Relaxed structures: Mg3HgS4

In Mg3HgS4, one Mg atom in 12 was replaced by Na or Bi. All runs used one cell of 32 atoms, in which the atoms and the lattice relaxed.

Mg3HgS4 (P-43m), relaxed in r2SCAN:
{"group": "P-43m", "cell": {"a": 5.724}, "sites": [["Hg", "1a", 0, 0, 0], ["Mg", "3c", 0, 0.5, 0.5], ["S", "4e", 0.2588, 0.2588, 0.7412]]}

Mg3HgS4 (P-43m), relaxed in r2SCAN+D3(BJ):
{"group": "P-43m", "cell": {"a": 5.694}, "sites": [["Hg", "1a", 0, 0, 0], ["Mg", "3c", 0, 0.5, 0.5], ["S", "4e", 0.2589, 0.2589, 0.7411]]}

Na substituting for Mg in Mg3HgS4 (P-43m), 1 in 12, relaxed in r2SCAN:
{"group": "I-42m", "cell": {"a": 11.453, "c": 11.599}, "sites": [["Hg", "8i", 0.2465, 0.2465, 0.5014], ["Mg", "2a", 0, 0, 0], ["Mg", "4c", 0, 0.5, 0], ["Mg", "16j", 0, 0.2523, 0.246], ["Na", "2b", 0, 0, 0.5], ["S", "8i", 0.1208, 0.1208, 0.1278], ["S", "8i", 0.1291, 0.1291, 0.6425], ["S", "16j", 0.119, 0.3777, 0.3727]]}

Na substituting for Mg in Mg3HgS4 (P-43m), 1 in 12, relaxed in PBEsol:
{"group": "I-42m", "cell": {"a": 11.417, "c": 11.536}, "sites": [["Hg", "8i", 0.2475, 0.2475, 0.5018], ["Mg", "2a", 0, 0, 0], ["Mg", "4c", 0, 0.5, 0], ["Mg", "16j", 0.0001, 0.2523, 0.7538], ["Na", "2b", 0, 0, 0.5], ["S", "8i", 0.1211, 0.1211, 0.1275], ["S", "8i", 0.1297, 0.1297, 0.6414], ["S", "16j", 0.1197, 0.377, 0.3734]]}

Na substituting for Mg in Mg3HgS4 (P-43m), 1 in 12, relaxed in r2SCAN+D3(BJ):
{"group": "I-42m", "cell": {"a": 11.375, "c": 11.568}, "sites": [["Hg", "8i", 0.246, 0.246, 0.5011], ["Mg", "2a", 0, 0, 0], ["Mg", "4c", 0, 0.5, 0], ["Mg", "16j", 0.0003, 0.2524, 0.2459], ["Na", "2b", 0, 0, 0.5], ["S", "8i", 0.121, 0.121, 0.1275], ["S", "8i", 0.1286, 0.1286, 0.6425], ["S", "16j", 0.1189, 0.3779, 0.3726]]}

Na substituting for Mg in Mg3HgS4 (P-43m), 1 in 12, relaxed in HSE06:
{"group": "I-42m", "cell": {"a": 11.437, "c": 11.637}, "sites": [["Hg", "8i", 0.2472, 0.2472, 0.5011], ["Mg", "2a", 0, 0, 0], ["Mg", "4c", 0, 0.5, 0], ["Mg", "16j", 0.0004, 0.2528, 0.7538], ["Na", "2b", 0, 0, 0.5], ["S", "8i", 0.1208, 0.1208, 0.1281], ["S", "8i", 0.13, 0.13, 0.6422], ["S", "16j", 0.1192, 0.3774, 0.3731]]}

Bi substituting for Mg in Mg3HgS4 (P-43m), 1 in 12, relaxed in r2SCAN:
{"group": "I-42m", "cell": {"a": 11.641, "c": 11.447}, "sites": [["Bi", "2b", 0, 0, 0.5], ["Hg", "8i", 0.238, 0.238, 0.9945], ["Mg", "2a", 0, 0, 0], ["Mg", "4c", 0, 0.5, 0], ["Mg", "16j", 0.0002, 0.254, 0.2481], ["S", "8i", 0.1157, 0.1157, 0.1356], ["S", "8i", 0.1352, 0.1352, 0.6361], ["S", "16j", 0.1187, 0.3805, 0.3708]]}

Bi substituting for Mg in Mg3HgS4 (P-43m), 1 in 12, relaxed in PBEsol:
{"group": "I-42m", "cell": {"a": 11.612, "c": 11.348}, "sites": [["Bi", "2b", 0, 0, 0.5], ["Hg", "8i", 0.2374, 0.2374, 0.9951], ["Mg", "2a", 0, 0, 0], ["Mg", "4c", 0, 0.5, 0], ["Mg", "16j", 0.0002, 0.2537, 0.2491], ["S", "8i", 0.1159, 0.1159, 0.1357], ["S", "8i", 0.1363, 0.1363, 0.6338], ["S", "16j", 0.1201, 0.3799, 0.8715]]}

Bi substituting for Mg in Mg3HgS4 (P-43m), 1 in 12, relaxed in r2SCAN+D3(BJ):
{"group": "I-42m", "cell": {"a": 11.608, "c": 11.309}, "sites": [["Bi", "2b", 0, 0, 0.5], ["Hg", "8i", 0.2358, 0.2358, 0.9947], ["Mg", "2a", 0, 0, 0], ["Mg", "4c", 0, 0.5, 0], ["Mg", "16j", 0.0003, 0.2538, 0.7502], ["S", "8i", 0.1146, 0.1146, 0.1376], ["S", "8i", 0.1369, 0.1369, 0.634], ["S", "16j", 0.1192, 0.3806, 0.8708]]}

Bi substituting for Mg in Mg3HgS4 (P-43m), 1 in 12, relaxed in HSE06:
{"group": "I-42m", "cell": {"a": 11.66, "c": 11.389}, "sites": [["Bi", "2b", 0, 0, 0.5], ["Hg", "8i", 0.2374, 0.2374, 0.9954], ["Mg", "2a", 0, 0, 0], ["Mg", "4c", 0, 0.5, 0], ["Mg", "16j", 0, 0.2537, 0.7506], ["S", "8i", 0.1157, 0.1157, 0.1359], ["S", "8i", 0.1364, 0.1364, 0.6337], ["S", "16j", 0.1197, 0.38, 0.8713]]}
